Relaxed structures from a DFT study of Rh on Mo's site in free-standing monolayer 2H-MoTe2

They can include metastable forms and reference structures, such as a clean host or a free molecule. Learned potentials proposed many of the starting structures, and made any amorphous part.

A slab (Mo35RhTe72, charge -1, net moment 4 μB), relaxed in r2SCAN+rVV10:
108
Lattice="21.2375 0 0 -10.6187 18.3922 0 0 0 20" pbc="T T F"
Te -1.753 5.181 8.127
Te 1.756 5.181 8.127
Te -5.207 17.319 8.118
Te 5.21 17.319 8.118
Te 7.082 2.033 8.209
Te 10.62 2.045 8.198
Te 14.158 2.033 8.209
Te 5.295 5.109 8.213
Te 8.844 5.107 8.215
Te 12.397 5.107 8.215
Te 15.946 5.108 8.213
Te -3.543 8.185 8.212
Te 0.002 8.196 8.218
Te 3.547 8.185 8.212
Te 7.083 8.178 8.203
Te 10.62 8.178 8.206
Te 14.158 8.178 8.203
Te -5.303 11.238 8.201
Te -1.763 11.242 8.198
Te 1.766 11.242 8.198
Te 5.307 11.239 8.201
Te 8.849 11.252 8.214
Te 12.392 11.251 8.214
Te -7.044 14.305 8.205
Te -3.515 14.285 8.21
Te 0.001 14.294 8.195
Te 3.518 14.285 8.21
Te 7.049 14.306 8.206
Te 10.621 14.328 8.204
Te -1.749 17.363 8.209
Te 1.752 17.363 8.209
Te 3.515 2.022 8.264
Te 17.725 2.022 8.264
Te -8.769 17.39 8.274
Te 8.774 17.392 8.275
Te 0.002 1.943 8.401
Mo 10.62 0.009 10
Mo 5.334 3.07 10
Mo 8.857 3.053 10
Mo 12.384 3.052 10
Mo 15.906 3.07 10
Mo -1.788 3.281 10
Mo 1.792 3.28 10
Mo -3.502 6.137 10
Mo 0.002 6.14 10
Mo 3.505 6.138 10
Mo 7.068 6.142 10
Mo 10.62 6.135 10
Mo 14.173 6.142 10
Mo -1.774 9.218 10
Mo 1.778 9.218 10
Mo 5.321 9.205 10
Mo 8.851 9.2 10
Mo 12.39 9.199 10
Mo 15.919 9.205 10
Mo -3.528 12.243 10
Mo 3.532 12.244 10
Mo -7.057 12.264 10
Mo 0.002 12.262 10
Mo 7.061 12.264 10
Mo 10.62 12.283 10
Mo -8.813 15.295 10
Mo -5.264 15.339 10
Mo -1.747 15.313 10
Mo 1.75 15.312 10
Mo 5.267 15.339 10
Mo 8.818 15.297 10
Rh 10.622 18.139 10.001
Mo -6.836 18.282 10
Mo 6.839 18.282 10
Mo -3.53 18.361 10
Mo 3.533 18.361 10
Te 0.002 1.943 11.6
Te 3.515 2.022 11.737
Te 17.725 2.022 11.736
Te -8.768 17.39 11.727
Te 8.774 17.392 11.726
Te 7.082 2.033 11.791
Te 10.62 2.045 11.802
Te 14.158 2.033 11.791
Te 5.295 5.109 11.787
Te 8.844 5.107 11.785
Te 12.397 5.107 11.785
Te 15.946 5.108 11.787
Te -3.543 8.185 11.788
Te 0.002 8.196 11.783
Te 3.547 8.185 11.788
Te 7.083 8.178 11.797
Te 10.62 8.178 11.793
Te 14.158 8.178 11.797
Te -5.303 11.238 11.8
Te -1.763 11.242 11.802
Te 1.766 11.242 11.802
Te 5.307 11.239 11.799
Te 8.849 11.252 11.786
Te 12.392 11.251 11.786
Te -7.044 14.305 11.795
Te -3.515 14.285 11.79
Te 0.001 14.294 11.805
Te 3.518 14.285 11.79
Te 7.049 14.306 11.794
Te 10.621 14.327 11.796
Te -1.749 17.363 11.791
Te 1.752 17.363 11.791
Te -1.753 5.181 11.874
Te 1.756 5.181 11.874
Te -5.207 17.319 11.882
Te 5.209 17.319 11.882

A slab (Mo35RhTe72, charge -1), relaxed in HSE06:
108
Lattice="21.0747 0 0 -10.5374 18.2512 0 0 0 20" pbc="T T F"
Te -1.748 5.134 8.148
Te -6.965 14.171 8.148
Te 3.522 2.034 8.215
Te 7.026 2.012 8.228
Te 10.539 2.029 8.213
Te 14.05 2.028 8.206
Te 17.574 2.014 8.242
Te 1.745 5.117 8.16
Te 5.255 5.08 8.228
Te 8.776 5.067 8.215
Te 12.297 5.07 8.221
Te 15.824 5.074 8.232
Te -3.512 8.129 8.213
Te 0.003 8.126 8.233
Te 3.514 8.123 8.206
Te 7.027 8.113 8.213
Te 10.539 8.115 8.221
Te 14.052 8.112 8.206
Te -5.253 11.145 8.212
Te 5.26 11.145 8.219
Te -1.748 11.158 8.2
Te 1.751 11.156 8.209
Te 8.782 11.153 8.206
Te 12.306 11.167 8.232
Te -3.499 14.191 8.233
Te 0 14.189 8.209
Te 3.484 14.179 8.202
Te 6.975 14.165 8.207
Te 10.531 14.213 8.241
Te -5.233 17.204 8.16
Te -1.745 17.233 8.206
Te 1.744 17.234 8.219
Te 5.218 17.209 8.207
Te 8.654 17.164 8.156
Te -0.007 1.946 8.388
Te -8.856 17.272 8.388
Mo 10.531 0.002 10.001
Mo 14.035 0.004 10.001
Mo 5.276 3.046 10
Mo 8.79 3.039 10.001
Mo 12.299 3.034 10.001
Mo 15.792 3.031 10.001
Mo -1.803 3.22 10
Mo 1.834 3.185 10
Mo -3.473 6.111 10.001
Mo -0.006 6.076 10.001
Mo 3.475 6.114 10.001
Mo 7.026 6.093 10.001
Mo 10.533 6.081 10.001
Mo 14.054 6.097 10.001
Mo 1.775 9.143 10.001
Mo 5.267 9.119 10.001
Mo 8.777 9.134 10.001
Mo 12.307 9.123 10.001
Mo 15.8 9.122 10.001
Mo -1.764 9.153 10.001
Mo -3.493 12.147 10.001
Mo -6.981 12.188 10
Mo -0.004 12.165 10.001
Mo 3.497 12.168 10.001
Mo 7.021 12.152 10.001
Mo 10.521 12.161 10
Mo -8.651 15.08 9.999
Mo -5.278 15.208 10
Mo -1.732 15.216 10.001
Mo 1.749 15.196 10.001
Mo 5.219 15.181 10
Mo 8.696 15.199 9.999
Rh 10.238 18.079 9.999
Mo -6.862 18.246 9.999
Mo -3.505 18.204 10
Mo 6.973 18.182 10
Te -0.007 1.945 11.61
Te -8.857 17.272 11.609
Te 3.522 2.033 11.785
Te 7.026 2.011 11.773
Te 10.539 2.029 11.789
Te 14.05 2.028 11.796
Te 17.575 2.014 11.758
Te 1.745 5.116 11.841
Te 5.255 5.079 11.773
Te 8.776 5.067 11.787
Te 12.297 5.07 11.781
Te 15.824 5.074 11.769
Te -3.512 8.129 11.789
Te 0.003 8.125 11.769
Te 3.514 8.123 11.796
Te 7.027 8.113 11.789
Te 10.539 8.115 11.781
Te 14.051 8.113 11.796
Te -5.254 11.146 11.789
Te 5.26 11.145 11.783
Te -1.749 11.158 11.802
Te 1.751 11.157 11.793
Te 8.782 11.154 11.795
Te 12.306 11.167 11.769
Te -3.5 14.191 11.768
Te 0 14.19 11.793
Te 3.484 14.179 11.8
Te 6.976 14.166 11.793
Te 10.532 14.213 11.758
Te -5.234 17.204 11.84
Te -1.746 17.233 11.796
Te 1.745 17.234 11.783
Te 5.219 17.209 11.793
Te 8.655 17.164 11.842
Te -1.748 5.133 11.852
Te -6.966 14.171 11.852

A slab (Mo35RhTe72, charge -1, net moment 4 μB), relaxed in HSE06:
108
Lattice="21.0747 0 0 -10.5374 18.2512 0 0 0 20" pbc="T T F"
Te -1.741 5.147 8.129
Te 1.74 5.147 8.129
Te -5.159 17.182 8.119
Te 5.158 17.182 8.119
Te 7.029 2.016 8.218
Te 10.537 2.03 8.204
Te 14.045 2.016 8.217
Te 5.253 5.073 8.22
Te 8.774 5.069 8.223
Te 12.3 5.069 8.224
Te 15.821 5.073 8.22
Te -3.52 8.125 8.22
Te 0 8.137 8.224
Te 3.519 8.125 8.22
Te 7.028 8.117 8.209
Te 10.537 8.116 8.213
Te 14.046 8.117 8.209
Te -5.264 11.152 8.206
Te -1.751 11.156 8.204
Te 1.75 11.156 8.205
Te 5.263 11.152 8.206
Te 8.779 11.167 8.222
Te 12.295 11.167 8.222
Te -6.991 14.194 8.212
Te -3.488 14.174 8.218
Te -0.001 14.183 8.201
Te 3.487 14.174 8.217
Te 6.99 14.195 8.213
Te 10.537 14.22 8.212
Te -1.734 17.228 8.216
Te 1.733 17.228 8.216
Te 3.491 2.008 8.279
Te 17.583 2.009 8.278
Te -8.695 17.257 8.281
Te 8.694 17.257 8.28
Te -0.001 1.91 8.418
Mo 10.537 0.011 10
Mo 8.789 3.028 10
Mo 12.285 3.028 10
Mo 5.3 3.053 10.001
Mo 15.773 3.053 10
Mo -1.776 3.27 10
Mo 1.775 3.27 10.001
Mo -3.477 6.094 10
Mo -0.001 6.099 10
Mo 3.477 6.094 10
Mo 7.011 6.099 10
Mo 10.537 6.091 10
Mo 14.063 6.099 10
Mo -1.763 9.149 10
Mo 1.763 9.149 10
Mo 5.282 9.136 10
Mo 8.782 9.129 10
Mo 12.292 9.129 10
Mo 15.792 9.136 10
Mo -3.503 12.148 10
Mo 3.502 12.148 10
Mo -7.002 12.17 10
Mo -0.001 12.168 10
Mo 7.001 12.17 10
Mo 10.537 12.192 10
Mo -8.743 15.181 10
Mo -5.223 15.219 10
Mo -1.733 15.194 10
Mo 1.732 15.194 10
Mo 5.222 15.219 10
Mo 8.743 15.181 10
Rh 10.537 17.967 10
Mo -6.766 18.135 10
Mo 6.765 18.135 10
Mo -3.5 18.218 10
Mo 3.499 18.218 10
Te 0 1.909 11.582
Te 3.491 2.008 11.723
Te 17.583 2.008 11.722
Te -8.695 17.256 11.72
Te 8.694 17.257 11.72
Te 7.029 2.016 11.783
Te 10.537 2.03 11.797
Te 14.045 2.016 11.783
Te 5.253 5.073 11.781
Te 8.774 5.069 11.777
Te 12.3 5.069 11.777
Te 15.821 5.073 11.781
Te -3.52 8.125 11.781
Te 0 8.137 11.776
Te 3.519 8.125 11.781
Te 7.028 8.117 11.791
Te 10.537 8.116 11.787
Te 14.045 8.117 11.791
Te -5.264 11.152 11.793
Te -1.751 11.156 11.796
Te 1.751 11.156 11.795
Te 5.263 11.152 11.793
Te 8.779 11.167 11.778
Te 12.295 11.167 11.777
Te -6.991 14.194 11.787
Te -3.488 14.174 11.782
Te 0 14.183 11.799
Te 3.487 14.174 11.782
Te 6.99 14.194 11.787
Te 10.537 14.22 11.787
Te -1.734 17.228 11.785
Te 1.733 17.228 11.784
Te -1.741 5.147 11.872
Te 1.74 5.148 11.872
Te -5.159 17.181 11.881
Te 5.159 17.182 11.881

A slab (Mo35RhTe72, charge -1), relaxed in HSE06:
108
Lattice="21.0747 0 0 -10.5374 18.2512 0 0 0 20" pbc="T T F"
Te -1.745 5.112 8.148
Te 1.747 5.112 8.148
Te -5.169 17.196 8.14
Te 5.17 17.195 8.14
Te 3.533 2.026 8.238
Te 7.04 2.017 8.219
Te 10.538 2.03 8.207
Te 14.036 2.017 8.219
Te 17.544 2.026 8.239
Te 5.26 5.08 8.225
Te 8.779 5.074 8.22
Te 12.298 5.074 8.22
Te 15.816 5.08 8.225
Te -3.516 8.121 8.214
Te 0.001 8.113 8.234
Te 3.518 8.121 8.214
Te 7.03 8.121 8.209
Te 10.538 8.121 8.215
Te 14.047 8.121 8.209
Te -5.261 11.151 8.21
Te -1.75 11.15 8.205
Te 1.752 11.15 8.205
Te 5.263 11.152 8.209
Te 8.78 11.171 8.221
Te 12.297 11.171 8.221
Te -6.991 14.194 8.206
Te -3.491 14.179 8.221
Te 0.001 14.18 8.204
Te 3.493 14.179 8.22
Te 6.993 14.194 8.207
Te 10.539 14.226 8.216
Te -1.73 17.226 8.21
Te 1.732 17.226 8.21
Te -8.684 17.258 8.279
Te 8.686 17.258 8.278
Te 0.001 1.868 8.424
Mo 10.538 0.004 10
Mo 8.793 3.037 10
Mo 12.283 3.037 10
Mo 15.773 3.05 10
Mo 5.303 3.05 10
Mo -1.814 3.202 10
Mo 1.817 3.201 10
Mo -3.474 6.099 10
Mo 0.001 6.058 10
Mo 3.476 6.1 10
Mo 7.023 6.104 10
Mo 10.538 6.093 10
Mo 14.054 6.104 10
Mo -1.767 9.141 10
Mo 1.769 9.141 10
Mo 5.277 9.132 10
Mo 8.781 9.137 10
Mo 12.296 9.136 10
Mo 15.799 9.131 10
Mo -3.5 12.149 10
Mo 3.502 12.15 10
Mo -7.002 12.174 10
Mo 0.001 12.161 10
Mo 7.004 12.174 10
Mo 10.538 12.194 10
Mo -8.733 15.184 10
Mo -5.237 15.219 10
Mo -1.732 15.198 10
Mo 1.734 15.198 10
Mo 5.238 15.219 10
Mo 8.736 15.185 10
Rh 10.538 17.92 10
Mo -6.785 18.199 10
Mo -3.483 18.216 10
Mo 3.485 18.217 10
Mo 6.786 18.197 10
Te 0.001 1.868 11.576
Te -8.684 17.258 11.72
Te 8.687 17.258 11.721
Te 3.533 2.026 11.762
Te 7.04 2.017 11.781
Te 10.538 2.03 11.793
Te 14.036 2.017 11.781
Te 17.544 2.026 11.761
Te 5.26 5.08 11.775
Te 8.779 5.074 11.781
Te 12.298 5.074 11.78
Te 15.817 5.08 11.775
Te -3.516 8.121 11.786
Te 0.001 8.113 11.766
Te 3.518 8.121 11.786
Te 7.03 8.121 11.791
Te 10.538 8.121 11.785
Te 14.047 8.121 11.791
Te -5.261 11.151 11.791
Te -1.75 11.15 11.795
Te 1.752 11.15 11.795
Te 5.263 11.152 11.791
Te 8.78 11.172 11.779
Te 12.296 11.171 11.779
Te -6.991 14.194 11.794
Te -3.491 14.179 11.779
Te 0.001 14.18 11.796
Te 3.493 14.179 11.78
Te 6.993 14.195 11.793
Te 10.539 14.226 11.784
Te -1.73 17.226 11.791
Te 1.732 17.226 11.79
Te -1.745 5.112 11.852
Te 1.747 5.112 11.852
Te -5.169 17.196 11.86
Te 5.17 17.195 11.86

A slab (Mo35RhTe72, charge -2, net moment 1 μB), relaxed in r2SCAN+rVV10:
108
Lattice="21.2375 0 0 -10.6187 18.3922 0 0 0 20" pbc="T T F"
Te -1.754 5.187 8.112
Te -5.232 17.339 8.142
Te 5.213 17.316 8.119
Te 3.541 2.042 8.218
Te 7.086 2.034 8.218
Te 10.626 2.045 8.203
Te 14.172 2.029 8.213
Te 5.292 5.114 8.22
Te 8.848 5.108 8.212
Te 12.407 5.105 8.217
Te 15.965 5.11 8.224
Te 1.748 5.153 8.155
Te -3.539 8.199 8.208
Te -0.001 8.192 8.225
Te 3.537 8.185 8.205
Te 7.08 8.178 8.209
Te 10.623 8.177 8.211
Te 14.165 8.177 8.204
Te -5.302 11.245 8.201
Te 1.761 11.245 8.199
Te 5.301 11.237 8.203
Te -1.766 11.251 8.196
Te 8.847 11.25 8.213
Te 12.394 11.253 8.22
Te -7.053 14.306 8.195
Te -3.526 14.299 8.217
Te -0.005 14.297 8.196
Te 3.514 14.287 8.212
Te 7.047 14.303 8.208
Te 10.62 14.321 8.198
Te -1.751 17.363 8.201
Te 1.75 17.362 8.211
Te 17.742 2.015 8.273
Te -8.779 17.391 8.284
Te 8.76 17.373 8.265
Te -0.027 1.924 8.432
Mo 10.613 0.004 10
Mo 5.321 3.066 10
Mo 8.863 3.061 10
Mo 12.392 3.051 10
Mo 15.926 3.059 10
Mo 1.837 3.208 10
Mo -1.794 3.313 10
Mo -0.024 6.13 10
Mo 7.076 6.139 10
Mo 10.624 6.131 10
Mo 14.178 6.143 10
Mo -3.473 6.165 10
Mo 3.499 6.153 10
Mo -5.314 9.213 10
Mo -1.779 9.232 10
Mo 1.779 9.221 10
Mo 5.308 9.201 10
Mo 8.85 9.202 10
Mo 12.397 9.197 10
Mo 3.526 12.246 10
Mo -7.05 12.275 10
Mo -3.53 12.251 10
Mo -0.005 12.267 10
Mo 7.057 12.258 10
Mo 10.615 12.282 10
Mo -8.814 15.272 10
Mo -5.291 15.343 10
Mo -1.749 15.324 10
Mo 1.743 15.312 10
Mo 5.263 15.34 10
Mo 8.825 15.268 10
Rh 10.606 18.096 10
Mo 3.534 18.349 10
Mo 6.839 18.28 10
Mo -6.866 18.361 10
Mo -3.52 18.354 10
Te -0.027 1.923 11.567
Te 17.742 2.015 11.727
Te -8.78 17.391 11.715
Te 8.761 17.373 11.735
Te 3.541 2.042 11.781
Te 7.086 2.034 11.782
Te 10.626 2.045 11.798
Te 14.172 2.029 11.787
Te 5.291 5.114 11.78
Te 8.848 5.108 11.788
Te 12.407 5.105 11.783
Te 15.965 5.11 11.776
Te 1.748 5.153 11.845
Te -3.539 8.199 11.792
Te -0.001 8.192 11.775
Te 3.537 8.185 11.795
Te 7.08 8.178 11.792
Te 10.623 8.177 11.79
Te 14.165 8.177 11.796
Te -5.302 11.245 11.8
Te 1.761 11.245 11.801
Te 5.301 11.237 11.797
Te -1.766 11.251 11.805
Te 8.847 11.25 11.787
Te 12.394 11.253 11.78
Te -7.053 14.307 11.805
Te -3.526 14.299 11.783
Te -0.005 14.297 11.805
Te 3.514 14.287 11.789
Te 7.048 14.303 11.792
Te 10.62 14.322 11.802
Te -1.751 17.363 11.799
Te 1.75 17.362 11.79
Te -1.754 5.186 11.888
Te -5.232 17.339 11.858
Te 5.213 17.316 11.882

A slab (Mo35RhTe72, charge -2, net moment 3 μB), relaxed in r2SCAN+rVV10:
108
Lattice="21.2375 0 0 -10.6187 18.3922 0 0 0 20" pbc="T T F"
Te -1.738 5.186 8.122
Te 1.753 5.201 8.114
Te -5.217 17.317 8.113
Te 5.217 17.317 8.12
Te 7.07 2.028 8.218
Te 10.62 2.044 8.201
Te 14.169 2.029 8.212
Te 5.277 5.114 8.223
Te 8.837 5.103 8.216
Te 12.4 5.102 8.219
Te 15.959 5.103 8.217
Te -3.538 8.185 8.215
Te 0.005 8.208 8.22
Te 3.542 8.201 8.209
Te 7.078 8.176 8.206
Te 10.619 8.173 8.21
Te 14.161 8.172 8.205
Te -5.303 11.238 8.202
Te -1.764 11.249 8.197
Te 5.301 11.241 8.2
Te 8.844 11.249 8.218
Te 12.393 11.247 8.218
Te 1.763 11.254 8.197
Te -7.051 14.304 8.2
Te -3.52 14.29 8.218
Te 0 14.299 8.194
Te 3.517 14.29 8.212
Te 7.042 14.298 8.2
Te 10.617 14.319 8.204
Te -1.751 17.364 8.209
Te 1.755 17.364 8.211
Te 3.502 2.025 8.271
Te 17.75 2.018 8.269
Te -8.775 17.389 8.284
Te 8.778 17.373 8.276
Te 0.034 1.948 8.429
Mo 10.621 0.006 10
Mo 12.39 3.047 10
Mo 5.315 3.066 10
Mo 8.855 3.051 10
Mo 15.92 3.063 10.001
Mo -1.774 3.295 10.001
Mo 1.805 3.326 10.001
Mo -3.489 6.138 10.001
Mo 7.066 6.141 10
Mo 10.618 6.128 10
Mo 14.18 6.136 10
Mo 0.014 6.155 10.001
Mo 3.478 6.169 10
Mo -1.773 9.228 10
Mo 1.78 9.236 10
Mo 5.316 9.213 10
Mo 8.848 9.196 10
Mo 12.394 9.192 10
Mo 15.921 9.204 10
Mo -3.529 12.243 10
Mo 3.528 12.249 10.001
Mo -7.054 12.267 10
Mo -0.001 12.271 10
Mo 7.049 12.265 10.001
Mo 10.619 12.276 10
Mo -8.815 15.268 10
Mo -5.279 15.342 10
Mo -1.743 15.318 10
Mo 1.748 15.315 10
Mo 5.269 15.337 10.001
Mo 8.807 15.265 10.001
Rh 10.605 18.135 10.001
Mo -6.825 18.293 10
Mo -3.537 18.341 10
Mo 6.845 18.277 10.001
Mo 3.539 18.357 10.001
Te 0.034 1.948 11.573
Te 3.502 2.025 11.73
Te 17.749 2.018 11.733
Te -8.774 17.389 11.717
Te 8.778 17.373 11.726
Te 7.07 2.027 11.783
Te 10.62 2.044 11.799
Te 14.169 2.029 11.789
Te 5.277 5.114 11.778
Te 8.837 5.103 11.785
Te 12.4 5.102 11.782
Te 15.959 5.103 11.784
Te -3.538 8.185 11.786
Te 0.005 8.208 11.781
Te 3.542 8.201 11.792
Te 7.078 8.176 11.794
Te 10.619 8.173 11.79
Te 14.161 8.172 11.796
Te -5.303 11.238 11.798
Te -1.764 11.249 11.803
Te 5.301 11.241 11.801
Te 8.844 11.249 11.783
Te 12.393 11.247 11.783
Te 1.763 11.254 11.804
Te -7.05 14.304 11.801
Te -3.52 14.291 11.783
Te 0 14.299 11.807
Te 3.517 14.289 11.789
Te 7.042 14.298 11.801
Te 10.618 14.319 11.797
Te -1.751 17.364 11.792
Te 1.754 17.364 11.79
Te -1.738 5.186 11.879
Te 1.754 5.201 11.887
Te -5.217 17.317 11.887
Te 5.216 17.317 11.882

A slab (Mo35RhTe72, charge -2, net moment 1 μB), relaxed in r2SCAN+rVV10:
108
Lattice="21.2375 0 0 -10.6187 18.3922 0 0 0 20" pbc="T T F"
Te 8.627 17.264 7.952
Te -5.289 11.223 8.144
Te 5.274 11.212 8.137
Te 8.832 11.227 8.119
Te 12.405 11.235 8.129
Te 6.984 14.231 8.064
Te -7.017 14.271 8.075
Te -0.005 14.294 8.147
Te 3.493 14.282 8.132
Te 10.614 14.311 8.095
Te -8.686 17.349 8.053
Te 5.223 17.344 8.099
Te -5.221 17.355 8.081
Te 7.068 2.047 8.187
Te 10.624 2.049 8.165
Te 3.494 2.102 8.218
Te 14.183 2.053 8.174
Te 17.775 2.068 8.211
Te -1.736 5.103 8.216
Te 1.743 5.112 8.216
Te 5.285 5.12 8.196
Te 8.842 5.107 8.171
Te 12.401 5.107 8.172
Te 15.958 5.11 8.188
Te -3.524 8.169 8.178
Te -0.001 8.164 8.208
Te 3.519 8.177 8.166
Te 7.066 8.165 8.16
Te 10.621 8.168 8.154
Te 14.172 8.164 8.16
Te -1.761 11.228 8.158
Te 1.748 11.227 8.158
Te -3.514 14.294 8.153
Te -1.745 17.371 8.153
Te 1.753 17.369 8.154
Te 0.023 1.758 8.614
Rh 10.529 17.663 9.628
Mo -8.758 15.309 9.84
Mo 8.721 15.288 9.824
Mo 3.729 0.001 9.91
Mo 8.844 9.203 9.934
Mo 12.396 9.2 9.936
Mo -3.529 12.25 9.944
Mo 7.047 12.246 9.911
Mo -7.056 12.272 9.918
Mo 3.52 12.254 9.939
Mo 10.611 12.261 9.884
Mo -5.302 15.328 9.914
Mo -1.748 15.327 9.946
Mo 1.752 15.318 9.943
Mo 5.274 15.298 9.903
Mo 6.971 18.346 9.895
Mo 3.526 18.376 9.944
Mo 10.625 0.001 9.956
Mo 5.314 3.08 9.985
Mo 8.861 3.063 9.962
Mo 12.396 3.06 9.96
Mo 15.946 3.066 9.976
Mo -0.001 6.148 10.035
Mo 7.08 6.139 9.965
Mo 10.621 6.13 9.955
Mo 14.169 6.132 9.965
Mo -3.524 6.153 9.988
Mo 3.519 6.183 9.988
Mo -5.306 9.2 9.955
Mo -1.773 9.216 9.976
Mo 1.774 9.216 9.975
Mo 5.296 9.199 9.951
Mo -0.006 12.266 9.955
Mo -3.515 18.355 9.95
Mo -1.782 3.17 10.094
Mo 1.822 3.199 10.105
Te -8.908 17.486 11.503
Te 10.605 14.364 11.604
Te 8.837 17.378 11.577
Te 7.09 2.025 11.745
Te 14.168 2.03 11.747
Te 12.393 5.109 11.749
Te 7.083 8.191 11.741
Te 10.619 8.191 11.729
Te 14.153 8.187 11.744
Te 5.304 11.247 11.73
Te -5.317 11.255 11.734
Te 8.853 11.267 11.7
Te 12.378 11.273 11.697
Te -7.088 14.33 11.709
Te -3.543 14.307 11.716
Te 3.529 14.297 11.723
Te 7.058 14.295 11.697
Te 5.276 17.322 11.728
Te 1.767 17.36 11.743
Te 3.572 2.011 11.782
Te 10.627 2.042 11.754
Te 17.703 1.974 11.761
Te 5.305 5.126 11.763
Te 8.851 5.111 11.751
Te 15.938 5.107 11.767
Te -3.547 8.199 11.769
Te -0.001 8.219 11.782
Te 3.544 8.212 11.777
Te -1.774 11.259 11.759
Te 1.765 11.259 11.755
Te -0.002 14.305 11.75
Te -5.269 17.332 11.767
Te -1.753 17.362 11.751
Te -1.775 5.176 11.868
Te 1.788 5.203 11.872
Te 0.025 2.309 12.048

A slab (Mo35RhTe72, charge -2, net moment 5 μB), relaxed in r2SCAN+rVV10:
108
Lattice="21.2375 0 0 -10.6187 18.3922 0 0 0 20" pbc="T T F"
Te -1.753 5.182 8.135
Te 1.763 5.189 8.131
Te 6.986 14.279 8.144
Te -5.201 17.317 8.121
Te 5.21 17.307 8.118
Te 7.084 2.034 8.212
Te 10.625 2.048 8.201
Te 14.167 2.028 8.215
Te 5.299 5.113 8.213
Te 8.848 5.114 8.215
Te 12.401 5.112 8.215
Te 15.949 5.107 8.214
Te -3.542 8.185 8.209
Te 0 8.198 8.216
Te 3.544 8.187 8.209
Te 7.083 8.184 8.202
Te 10.622 8.195 8.216
Te 14.159 8.183 8.202
Te -5.299 11.237 8.206
Te -1.762 11.239 8.196
Te 1.759 11.238 8.194
Te 5.295 11.232 8.204
Te 8.842 11.273 8.217
Te 12.394 11.274 8.214
Te -7.001 14.295 8.162
Te -3.502 14.285 8.21
Te 0 14.288 8.193
Te 3.501 14.281 8.213
Te -1.744 17.363 8.209
Te 1.751 17.361 8.206
Te 3.517 2.027 8.262
Te 17.737 2.014 8.263
Te 10.616 14.382 8.26
Te -8.775 17.405 8.293
Te 8.789 17.379 8.307
Te 0.014 1.986 8.369
Mo 10.624 0.009 10
Mo 5.337 3.076 10
Mo 8.859 3.059 10
Mo 12.39 3.056 10
Mo 15.918 3.069 10
Mo -1.774 3.27 10
Mo 1.792 3.282 10
Mo -3.504 6.143 10
Mo 0.005 6.15 10
Mo 3.511 6.147 10
Mo 7.073 6.148 10
Mo 10.624 6.14 10
Mo 14.174 6.146 10
Mo -1.775 9.217 10
Mo 1.775 9.218 10
Mo 5.316 9.197 10
Mo 8.839 9.214 10
Mo 12.403 9.217 10
Mo 15.924 9.199 10
Mo -3.518 12.243 10
Mo 3.515 12.236 10
Mo -7.046 12.283 10
Mo 0 12.256 10
Mo 7.036 12.281 10
Mo 10.62 12.28 10
Mo 8.655 15.228 10
Mo -8.685 15.275 10
Mo -5.252 15.328 10
Mo -1.738 15.311 10
Mo 1.737 15.313 10
Mo 5.259 15.317 10
Mo -6.823 18.295 10
Mo 3.53 18.349 10
Mo 6.824 18.284 10
Rh 10.633 18.253 10.001
Mo -3.522 18.36 10
Te 0.014 1.986 11.631
Te 3.517 2.027 11.738
Te 17.737 2.014 11.737
Te 10.616 14.382 11.74
Te -8.775 17.405 11.707
Te 8.789 17.38 11.693
Te 7.084 2.034 11.788
Te 10.625 2.048 11.799
Te 14.167 2.028 11.785
Te 5.299 5.113 11.786
Te 8.848 5.114 11.785
Te 12.401 5.112 11.784
Te 15.949 5.107 11.786
Te -3.542 8.185 11.79
Te 0 8.198 11.784
Te 3.544 8.187 11.79
Te 7.083 8.184 11.798
Te 10.622 8.195 11.784
Te 14.159 8.183 11.798
Te -5.299 11.237 11.794
Te -1.762 11.239 11.804
Te 1.759 11.238 11.806
Te 5.294 11.232 11.796
Te 8.842 11.273 11.783
Te 12.394 11.274 11.786
Te -7.001 14.295 11.838
Te -3.502 14.285 11.79
Te 0 14.288 11.807
Te 3.501 14.281 11.787
Te -1.744 17.363 11.791
Te 1.751 17.361 11.794
Te -1.753 5.182 11.865
Te 1.763 5.189 11.869
Te 6.986 14.279 11.856
Te -5.201 17.317 11.879
Te 5.21 17.307 11.882
